Relaxed crystal structures

CaB6 (Pm-3m), relaxed in HSE06:
{"group": "Pm-3m", "cell": {"a": 4.135}, "sites": [["Ca", "1a", 0, 0, 0], ["B", "6f", 0.2025, 0.5, 0.5]]}

CaB3C2N (Amm2), relaxed in HSE06:
{"group": "Amm2", "cell": {"a": 4.385, "b": 7.936, "c": 4.59}, "sites": [["Ca", "2a", 0, 0, 0], ["B", "4e", 0.5, 0.1666, 0.1697], ["C", "4e", 0.5, 0.1649, 0.8326], ["N", "2b", 0.5, 0, 0.328], ["B", "2b", 0.5, 0, 0.6548]]}

CaB3C2N (C2), relaxed in HSE06:
{"group": "C2", "cell": {"a": 7.943, "b": 4.581, "c": 5.11, "beta": 120.86}, "sites": [["Ca", "2a", 0, 0.5, 0], ["B", "4c", 0.163, 0.1673, 0.5007], ["C", "4c", 0.1681, 0.8319, 0.5015], ["N", "2b", 0, 0.3345, 0.5], ["B", "2b", 0, 0.6634, 0.5]]}

CaB3C4N (P-6m2), relaxed in HSE06:
{"group": "P-6m2", "cell": {"a": 5.19, "c": 4.464}, "sites": [["Ca", "1a", 0, 0, 0], ["C", "3k", 0.1722, 0.8278, 0.5], ["B", "3k", 0.8275, 0.1725, 0.5], ["C", "1d", "1/3", "2/3", 0.5], ["N", "1f", "2/3", "1/3", 0.5]]}

CaB3C4N (Pmm2), relaxed in HSE06:
{"group": "Pmm2", "cell": {"a": 4.458, "b": 5.195, "c": 4.496}, "sites": [["Ca", "1a", 0, 0, 0], ["C", "2h", 0.5, 0.2433, 0.1454], ["C", "1c", 0.5, 0, 0.3028], ["C", "1c", 0.5, 0, 0.6264], ["B", "2h", 0.5, 0.2543, 0.8002], ["B", "1d", 0.5, 0.5, 0.3212], ["N", "1d", 0.5, 0.5, 0.6437]]}

CaB3C4N (Amm2), relaxed in HSE06:
{"group": "Amm2", "cell": {"a": 4.463, "b": 5.2, "c": 8.985}, "sites": [["Ca", "2a", 0, 0, 0], ["C", "4e", 0.5, 0.2412, 0.0688], ["B", "4e", 0.5, 0.2483, 0.8965], ["C", "2b", 0.5, 0, 0.1516], ["C", "2b", 0.5, 0, 0.3103], ["B", "2b", 0.5, 0, 0.6525], ["N", "2b", 0.5, 0, 0.8163]]}
